Relaxed structures: P63/mmc AuSn(0001) on P63/mmc Ti2InN(0001)

7 cells of AuSn(0001) on 13 of Ti2InN(0001), with [4-510] along [7-5-20]; the film is strained by −3.6% and −3.6% in the plane and +5.0% along its normal. The learned potential PET-MAD placed the film on the substrate, for up to three pairs of terminations. DFT then relaxed up to 6 Å on each side of the interface, with the rest of the substrate held and the rest of the film rigid, and the same atoms of each slab alone.

The interface (35 Au, 26 In, 26 N, 35 Sn and 52 Ti atoms), relaxed in r2SCAN+rVV10:
174
Lattice="-3.0649 10.6173 0 -7.6623 -7.9629 0 0 0 40.32" pbc="T T F"
In -7.671 -6.206 6.85
In -6.138 -3.551 6.85
In -7.671 -0.897 6.85
In -4.606 -0.897 6.85
In -1.541 -0.897 6.85
In -9.203 1.757 6.85
In -6.138 1.757 6.85
In -3.073 1.757 6.85
In -7.671 4.412 6.85
In -4.606 4.412 6.85
In -1.541 4.412 6.85
In -6.138 7.066 6.85
In -3.073 7.066 6.85
Ti -7.666 -4.428 9.305
Ti -4.601 -4.428 9.305
Ti -9.198 -1.774 9.305
Ti -6.133 -1.774 9.305
Ti -3.068 -1.774 9.305
Ti -7.666 0.88 9.305
Ti -4.601 0.88 9.305
Ti -1.536 0.88 9.305
Ti -9.198 3.534 9.305
Ti -6.133 3.534 9.305
Ti -3.068 3.534 9.305
Ti -4.601 6.189 9.305
Ti -3.068 8.843 9.305
N -6.134 -5.312 10.415
N -7.667 -2.657 10.415
N -4.602 -2.658 10.415
N -9.199 -0.003 10.415
N -6.134 -0.003 10.415
N -3.069 -0.003 10.415
N -0.004 -0.003 10.415
N -7.667 2.651 10.415
N -4.602 2.651 10.415
N -1.537 2.651 10.415
N -6.134 5.306 10.415
N -3.069 5.306 10.415
N -4.602 7.96 10.415
Ti -7.665 -6.197 11.516
Ti -6.133 -3.543 11.516
Ti -7.665 -0.888 11.516
Ti -4.601 -0.888 11.516
Ti -1.536 -0.888 11.516
Ti -9.198 1.766 11.516
Ti -6.133 1.766 11.516
Ti -3.068 1.766 11.516
Ti -7.665 4.42 11.516
Ti -4.601 4.42 11.516
Ti -1.536 4.42 11.516
Ti -6.133 7.075 11.516
Ti -3.068 7.075 11.516
In -7.662 -4.424 13.872
In -4.597 -4.424 13.872
In -9.195 -1.769 13.872
In -6.13 -1.769 13.872
In -3.065 -1.769 13.872
In -7.662 0.885 13.872
In -4.597 0.885 13.872
In -1.532 0.885 13.872
In -9.195 3.539 13.872
In -6.13 3.539 13.872
In -3.065 3.539 13.872
In -4.597 6.193 13.872
In -3.065 8.848 13.872
Ti -7.668 -6.147 16.235
Ti -4.636 -0.881 16.239
Ti -1.56 -0.898 16.224
Ti -9.203 1.765 16.244
Ti -6.149 1.785 16.248
Ti -3.112 1.801 16.232
Ti -6.149 -3.527 16.277
Ti -7.675 -0.886 16.262
Ti -7.667 4.457 16.283
Ti -4.634 4.454 16.284
Ti -1.534 4.454 16.268
Ti -6.157 7.071 16.284
Ti -3.08 7.088 16.253
N -3.116 0.016 17.304
N -0.023 0.006 17.264
N -1.543 2.674 17.348
N -6.144 -5.29 17.381
N -7.677 -2.665 17.416
N -4.617 -2.637 17.386
N -9.222 0.03 17.381
N -6.139 0.004 17.362
N -7.696 2.669 17.36
N -4.65 2.674 17.375
N -3.075 5.327 17.373
N -4.613 7.966 17.361
N -6.163 5.337 17.451
Ti -1.569 0.874 18.32
Ti -3.098 -1.736 18.42
Ti -7.659 0.901 18.448
Ti -9.269 3.515 18.419
Ti -3.077 3.533 18.432
Ti -7.681 -4.449 18.532
Ti -4.636 -4.38 18.549
Ti -6.149 -1.757 18.49
Ti -9.207 -1.73 18.462
Ti -4.622 0.9 18.462
Ti -6.194 3.541 18.49
Ti -4.59 6.202 18.505
Ti -3.115 8.91 18.463
Au -2.932 1.699 20.507
Au -8.98 1.68 20.636
Au -4.633 4.267 20.561
Au -1.762 4.571 20.566
Au -8.613 4.714 20.635
Au -5.834 7.454 20.584
Au -7.594 -0.788 20.652
Sn -0.36 0.625 20.849
Sn -4.379 -0.824 20.867
Sn -6.151 1.789 20.943
Sn -3.041 7.381 20.888
Sn -6.718 -3.404 21.11
Sn -6.556 5.393 22.243
Au -2.333 -0.089 22.695
Sn -2.698 3.217 22.786
Au -5.98 -1.34 23.036
Au -2.164 6.045 23.008
Au -6.095 -5.074 23.307
Au -9.27 1.051 23.257
Au -5.436 3.1 23.314
Au -5.173 7.593 23.268
Sn -4.322 0.795 24.49
Sn -7.987 3.223 24.466
Sn -4.573 -3.11 24.709
Sn -8.385 -5.057 24.823
Sn -8.053 -0.913 24.826
Sn -4.162 5.238 24.798
Sn -3.939 9.492 24.79
Au -5.907 -5.17 26.177
Au -5.688 -0.999 26.177
Au -1.967 0.897 26.177
Au -9.191 1.276 26.177
Au -5.47 3.172 26.177
Au -1.748 5.068 26.177
Au -5.25 7.343 26.177
Sn -7.221 -7.192 27.642
Sn -7.002 -3.021 27.642
Sn -3.28 -1.125 27.642
Sn -6.783 1.15 27.642
Sn -3.061 3.046 27.642
Sn -6.564 5.321 27.642
Sn -2.842 7.217 27.642
Au -5.908 -5.17 29.108
Au -5.689 -0.999 29.108
Au -1.967 0.897 29.108
Au -9.192 1.277 29.108
Au -5.47 3.172 29.108
Au -1.748 5.068 29.108
Au -5.251 7.343 29.108
Sn -8.314 -5.042 30.596
Sn -4.592 -3.146 30.596
Sn -8.095 -0.871 30.596
Sn -4.373 1.025 30.596
Sn -7.876 3.3 30.596
Sn -4.154 5.196 30.596
Sn -3.935 9.367 30.596
Au -5.905 -5.167 32.114
Au -5.686 -0.996 32.114
Au -1.964 0.9 32.114
Au -9.189 1.279 32.114
Au -5.467 3.175 32.114
Au -1.745 5.071 32.114
Au -5.248 7.347 32.114
Sn -7.218 -7.189 33.493
Sn -6.999 -3.018 33.493
Sn -3.277 -1.122 33.493
Sn -6.78 1.154 33.493
Sn -3.058 3.049 33.493
Sn -6.561 5.325 33.493
Sn -2.839 7.221 33.493

The strained slab of P63/mmc AuSn(0001) alone (35 Au and 35 Sn atoms), relaxed in r2SCAN+rVV10:
70
Lattice="-3.0649 10.6173 0 -7.6623 -7.9629 0 0 0 26.88" pbc="T T F"
Sn -5.92 3.643 6.783
Au -7.648 5.848 6.802
Au -4.038 5.656 7.249
Sn -3.275 -0.05 7.265
Au -8.888 -3.209 7.387
Au -2.721 -2.678 7.407
Au -1.276 1.943 7.482
Sn -9.424 -0.482 7.694
Sn -9.386 3.939 7.833
Au -5.648 1.191 7.867
Sn -6.317 -2.979 8.018
Au -3.651 9.879 8.266
Sn -3.242 3.391 8.759
Au -8.189 1.645 9.019
Sn -6.503 5.988 9.279
Au -4.958 -0.981 9.385
Au -3.902 7.443 9.501
Au -5.845 3.338 9.819
Au -6.225 -4.951 9.998
Au -2.397 0.822 9.957
Au -1.867 5.556 10.078
Sn -8.226 -0.252 11.094
Sn -4.787 1.169 11.306
Sn -1.035 3.143 11.259
Sn -8.291 3.389 11.288
Sn -4.908 -2.828 11.41
Sn -1.139 -1.178 11.36
Sn -4.481 5.471 11.484
Au -6.286 -4.933 12.813
Au -6.067 -0.762 12.813
Au -2.345 1.134 12.813
Au -9.57 1.513 12.813
Au -5.848 3.409 12.813
Au -2.127 5.305 12.813
Au -5.629 7.58 12.813
Sn -7.6 -6.955 14.279
Sn -7.381 -2.784 14.279
Sn -3.659 -0.888 14.279
Sn -7.162 1.387 14.279
Sn -3.44 3.283 14.279
Sn -6.943 5.558 14.279
Sn -3.221 7.454 14.279
Au -6.287 -4.933 15.745
Au -6.068 -0.762 15.745
Au -2.346 1.134 15.745
Au -9.571 1.513 15.745
Au -5.849 3.409 15.745
Au -2.127 5.305 15.745
Au -5.63 7.58 15.745
Sn -4.971 -2.909 17.233
Sn -1.249 -1.013 17.233
Sn -8.473 -0.634 17.233
Sn -4.752 1.262 17.233
Sn -1.03 3.158 17.233
Sn -8.255 3.537 17.233
Sn -4.533 5.433 17.233
Au -6.284 -4.93 18.751
Au -6.065 -0.759 18.751
Au -2.343 1.137 18.751
Au -9.568 1.516 18.751
Au -5.846 3.412 18.751
Au -2.124 5.308 18.751
Au -5.627 7.583 18.751
Sn -7.596 -6.952 20.13
Sn -7.378 -2.781 20.13
Sn -3.656 -0.885 20.13
Sn -7.159 1.39 20.13
Sn -3.437 3.286 20.13
Sn -6.94 5.561 20.13
Sn -3.218 7.457 20.13

The interface (35 Au, 26 In, 26 N, 35 Sn and 52 Ti atoms), relaxed in r2SCAN+rVV10:
174
Lattice="-3.0649 10.6173 0 -7.6623 -7.9629 0 0 0 40.32" pbc="T T F"
In -7.671 -6.206 6.715
In -6.138 -3.551 6.715
In -7.671 -0.897 6.715
In -4.606 -0.897 6.715
In -1.541 -0.897 6.715
In -9.203 1.757 6.715
In -6.138 1.757 6.715
In -3.073 1.757 6.715
In -7.671 4.412 6.715
In -4.606 4.412 6.715
In -1.541 4.412 6.715
In -6.138 7.066 6.715
In -3.073 7.066 6.715
Ti -7.666 -4.428 9.17
Ti -4.601 -4.428 9.17
Ti -9.198 -1.774 9.17
Ti -6.133 -1.774 9.17
Ti -3.068 -1.774 9.17
Ti -7.666 0.88 9.17
Ti -4.601 0.88 9.17
Ti -1.536 0.88 9.17
Ti -9.198 3.534 9.17
Ti -6.133 3.534 9.17
Ti -3.068 3.534 9.17
Ti -4.601 6.189 9.17
Ti -3.068 8.843 9.17
N -6.134 -5.312 10.279
N -7.667 -2.657 10.279
N -4.602 -2.658 10.279
N -9.199 -0.003 10.279
N -6.134 -0.003 10.279
N -3.069 -0.003 10.279
N -0.004 -0.003 10.279
N -7.667 2.651 10.279
N -4.602 2.651 10.279
N -1.537 2.651 10.279
N -6.134 5.306 10.279
N -3.069 5.306 10.279
N -4.602 7.96 10.279
Ti -7.665 -6.197 11.381
Ti -6.133 -3.543 11.381
Ti -7.665 -0.888 11.381
Ti -4.601 -0.888 11.381
Ti -1.536 -0.888 11.381
Ti -9.198 1.766 11.381
Ti -6.133 1.766 11.381
Ti -3.068 1.766 11.381
Ti -7.665 4.42 11.381
Ti -4.601 4.42 11.381
Ti -1.536 4.42 11.381
Ti -6.133 7.075 11.381
Ti -3.068 7.075 11.381
In -7.662 -4.424 13.737
In -4.597 -4.424 13.737
In -9.195 -1.769 13.737
In -6.13 -1.769 13.737
In -3.065 -1.769 13.737
In -7.662 0.885 13.737
In -4.597 0.885 13.737
In -1.532 0.885 13.737
In -9.195 3.539 13.737
In -6.13 3.539 13.737
In -3.065 3.539 13.737
In -4.597 6.193 13.737
In -3.065 8.848 13.737
Ti -7.663 -6.179 16.123
Ti -6.132 -3.521 16.119
Ti -7.649 -0.895 16.126
Ti -4.605 -0.886 16.125
Ti -1.528 -0.872 16.105
Ti -9.184 1.764 16.124
Ti -6.128 1.782 16.12
Ti -3.051 1.777 16.129
Ti -7.646 4.425 16.108
Ti -4.61 4.406 16.117
Ti -1.518 4.418 16.123
Ti -6.143 7.089 16.108
Ti -3.053 7.069 16.107
N -6.111 -5.303 17.199
N -4.607 -2.635 17.248
N -9.18 -0.03 17.213
N -6.137 0.01 17.231
N -3.049 0.001 17.222
N -7.645 2.667 17.228
N -4.608 2.655 17.234
N -6.134 5.306 17.232
N -3.079 5.292 17.198
N -4.594 7.982 17.186
N -3.067 10.596 17.229
N -7.662 -2.647 17.27
N -1.518 2.661 17.258
Ti -4.61 6.228 18.25
Ti -4.611 -4.411 18.311
Ti -9.227 -1.807 18.34
Ti -3.041 -1.759 18.312
Ti -7.67 0.89 18.318
Ti -4.588 0.879 18.284
Ti -1.506 0.878 18.331
Ti -9.197 3.557 18.272
Ti -3.084 3.554 18.322
Ti -3.056 8.811 18.297
Ti -7.605 -4.422 18.36
Ti -6.131 -1.736 18.387
Ti -6.14 3.542 18.381
Au -9.281 1.823 20.421
Au -3.042 1.666 20.463
Au -6.12 7.143 20.466
Au -7.673 -6.43 20.623
Au -4.336 -0.844 20.591
Sn -7.943 4.489 20.637
Sn -1.436 -1.048 20.744
Sn -8.147 -0.639 20.69
Sn -5.959 1.452 20.664
Sn -1.404 3.881 20.684
Sn -4.253 5.104 20.676
Sn -5.897 -3.222 20.814
Au -5.919 3.65 22.243
Au -2.123 5.92 22.303
Sn -3.47 8.125 23.198
Sn -7.679 -6.626 23.392
Sn -3.732 -0.627 23.353
Sn -7.028 6.015 23.37
Sn -7.251 -2.511 23.47
Sn -7.287 1.556 23.525
Sn -3.413 3.539 23.475
Au -6.334 -4.706 24.827
Au -6.057 -0.468 24.846
Au -2.392 1.353 24.769
Au -9.676 1.86 24.796
Au -5.663 7.905 24.83
Au -5.908 3.744 24.969
Au -2.193 5.626 24.983
Sn -5.016 -2.602 26.347
Sn -1.295 -0.706 26.347
Sn -8.519 -0.327 26.347
Sn -4.798 1.569 26.347
Sn -1.076 3.465 26.347
Sn -8.3 3.844 26.347
Sn -4.579 5.74 26.347
Au -6.33 -4.624 27.812
Au -6.111 -0.453 27.812
Au -2.389 1.443 27.812
Au -9.614 1.822 27.812
Au -5.892 3.718 27.812
Au -2.17 5.614 27.812
Au -5.673 7.889 27.812
Sn -7.638 -6.644 29.279
Sn -7.419 -2.473 29.279
Sn -3.697 -0.577 29.279
Sn -7.2 1.698 29.279
Sn -3.478 3.594 29.279
Sn -6.981 5.869 29.279
Sn -3.259 7.765 29.279
Au -6.324 -4.619 30.736
Au -6.105 -0.448 30.736
Au -2.383 1.448 30.736
Au -9.607 1.827 30.736
Au -5.886 3.723 30.736
Au -2.164 5.619 30.736
Au -5.667 7.894 30.736
Sn -5.014 -2.6 32.38
Sn -1.292 -0.704 32.38
Sn -8.517 -0.325 32.38
Sn -4.795 1.571 32.38
Sn -1.073 3.467 32.38
Sn -8.298 3.846 32.38
Sn -4.576 5.742 32.38
Au -6.328 -4.623 33.685
Au -6.109 -0.452 33.685
Au -2.388 1.444 33.685
Au -9.612 1.823 33.685
Au -5.89 3.719 33.685
Au -2.169 5.615 33.685
Au -5.672 7.89 33.685

The strained slab of P63/mmc AuSn(0001) alone (35 Au and 35 Sn atoms), relaxed in r2SCAN+rVV10:
70
Lattice="-3.0649 10.6173 0 -7.6623 -7.9629 0 0 0 26.88" pbc="T T F"
Sn -5.019 -2.587 6.931
Sn -1.302 -0.692 6.929
Sn -8.525 -0.309 6.93
Sn -4.806 1.583 6.927
Sn -1.085 3.475 6.929
Sn -8.308 3.858 6.928
Sn -4.585 5.752 6.929
Au -6.337 -4.613 8.299
Au -6.117 -0.443 8.302
Au -2.4 1.451 8.302
Au -9.622 1.834 8.303
Au -5.901 3.727 8.302
Au -2.175 5.624 8.298
Au -5.676 7.897 8.303
Sn -7.663 -6.662 9.735
Sn -7.442 -2.494 9.736
Sn -3.721 -0.6 9.737
Sn -7.224 1.677 9.736
Sn -3.502 3.575 9.734
Sn -7.006 5.848 9.736
Sn -3.28 7.743 9.736
Au -6.339 -4.658 11.256
Au -6.12 -0.487 11.257
Au -2.398 1.409 11.256
Au -9.623 1.789 11.257
Au -5.901 3.684 11.256
Au -2.179 5.579 11.256
Au -5.681 7.854 11.257
Sn -5.004 -2.624 12.701
Sn -1.282 -0.728 12.701
Sn -8.507 -0.349 12.701
Sn -4.785 1.547 12.701
Sn -1.063 3.443 12.701
Sn -8.288 3.822 12.701
Sn -4.566 5.718 12.701
Au -6.318 -4.646 14.166
Au -6.099 -0.475 14.166
Au -2.377 1.421 14.166
Au -9.602 1.8 14.166
Au -5.88 3.696 14.166
Au -2.158 5.592 14.166
Au -5.661 7.867 14.166
Sn -7.626 -6.666 15.633
Sn -7.407 -2.495 15.633
Sn -3.685 -0.599 15.633
Sn -7.188 1.676 15.633
Sn -3.466 3.572 15.633
Sn -6.969 5.847 15.633
Sn -3.247 7.743 15.633
Au -6.311 -4.641 17.09
Au -6.092 -0.47 17.09
Au -2.371 1.426 17.09
Au -9.595 1.805 17.09
Au -5.873 3.701 17.09
Au -2.152 5.597 17.09
Au -5.654 7.872 17.09
Sn -5.002 -2.622 18.734
Sn -1.28 -0.726 18.734
Sn -8.505 -0.347 18.734
Sn -4.783 1.549 18.734
Sn -1.061 3.445 18.734
Sn -8.286 3.824 18.734
Sn -4.564 5.72 18.734
Au -6.316 -4.645 20.039
Au -6.097 -0.474 20.039
Au -2.375 1.422 20.039
Au -9.6 1.801 20.039
Au -5.878 3.697 20.039
Au -2.156 5.593 20.039
Au -5.659 7.868 20.039
